Relaxed point defects in W2NiPt3 (Pmmn)

Each is one defect in a periodic cell, named by the atoms that it adds and removes. Nearby atoms may have rearranged, and its site needn't be the most stable one. Unless it was free, the lattice is the bulk crystal's, which may come from another functional.

One Ni vacancy (Ni15Pt48W32), relaxed in r2SCAN:
95
Lattice="5.5153 -8.2034 0 0 -16.4068 0 0 -32.8135 -15.3286" pbc="T T T"
W 0.689 -47.215 -14.568
W 3.442 -47.167 -14.552
W 0.689 -38.951 -14.554
W 3.452 -38.963 -14.552
Ni 3.431 -49.915 -14.461
Ni 3.454 -44.42 -14.475
Ni 0.689 -41.677 -14.481
Ni 3.463 -41.712 -14.461
Ni 0.689 -36.229 -14.478
Ni 3.44 -36.216 -14.475
Ni 0.689 -33.48 -14.476
Pt 4.827 -48.534 -12.663
Pt 2.049 -45.759 -12.724
Pt 4.822 -45.784 -12.657
W 2.03 -43.064 -12.703
W 4.864 -43.065 -12.665
Pt 2.067 -40.33 -12.663
Pt 4.828 -40.332 -12.652
Pt 2.072 -37.58 -12.657
Pt 4.846 -37.556 -12.724
W 2.03 -34.862 -12.665
W 4.864 -34.86 -12.703
Pt 2.066 -32.129 -12.652
Pt 3.438 -41.734 -10.68
W 3.45 -38.956 -10.668
Pt 3.452 -36.209 -10.665
Pt 3.456 -33.531 -10.68
W 0.689 -30.752 -10.659
W 3.444 -30.753 -10.668
Pt 0.689 -28.006 -10.676
Pt 3.442 -28.006 -10.665
Pt 0.689 -25.323 -10.661
W 0.689 -38.965 -10.647
Pt 0.689 -36.208 -10.643
Pt 0.689 -33.524 -10.648
Pt 4.824 -40.309 -8.673
Pt 2.071 -37.624 -8.66
Pt 4.828 -37.624 -8.666
W 2.076 -34.863 -8.666
W 4.824 -34.867 -8.671
Pt 2.07 -32.106 -8.673
Pt 4.823 -32.105 -8.672
Pt 2.066 -29.42 -8.666
Pt 4.823 -29.421 -8.66
W 2.071 -26.664 -8.671
W 4.818 -26.66 -8.666
Pt 2.072 -23.901 -8.672
Pt 3.45 -33.523 -6.666
W 0.689 -30.766 -6.666
W 3.446 -30.767 -6.662
Pt 0.689 -28.006 -6.666
Pt 3.444 -28.005 -6.664
Pt 0.689 -25.318 -6.668
Pt 3.444 -25.32 -6.666
W 0.689 -22.564 -6.667
W 3.448 -22.563 -6.662
Pt 0.689 -19.8 -6.666
Pt 3.451 -19.802 -6.664
Pt 0.689 -17.115 -6.666
Pt 4.827 -32.109 -4.664
Pt 2.064 -29.425 -4.666
Pt 4.824 -29.426 -4.674
W 2.063 -26.667 -4.668
W 4.825 -26.664 -4.675
Pt 2.067 -23.906 -4.664
Pt 4.822 -23.907 -4.665
Pt 2.07 -21.222 -4.674
Pt 4.83 -21.222 -4.666
W 2.069 -18.46 -4.675
W 4.831 -18.464 -4.668
Pt 2.072 -15.704 -4.665
W 0.689 -22.563 -2.66
W 3.448 -22.564 -2.653
Pt 0.689 -19.839 -2.674
Pt 3.452 -19.84 -2.662
Pt 0.689 -17.087 -2.679
W 3.446 -14.361 -2.653
Pt 3.442 -11.636 -2.662
Pt 0.689 -8.893 -2.651
Pt 3.429 -25.301 -2.645
Pt 3.465 -17.098 -2.645
W 0.689 -14.358 -2.65
Pt 0.689 -11.638 -2.635
Ni 4.82 -23.936 -0.863
Ni 2.07 -21.2 -0.862
Ni 2.074 -15.733 -0.863
Ni 4.826 -15.71 -0.851
Ni 4.824 -12.996 -0.862
Ni 2.068 -7.507 -0.851
Ni 4.838 -21.193 -0.825
W 2.057 -18.457 -0.778
Ni 2.056 -12.99 -0.825
W 4.837 -10.254 -0.778
W 4.845 -18.476 -0.726
W 2.05 -10.273 -0.726
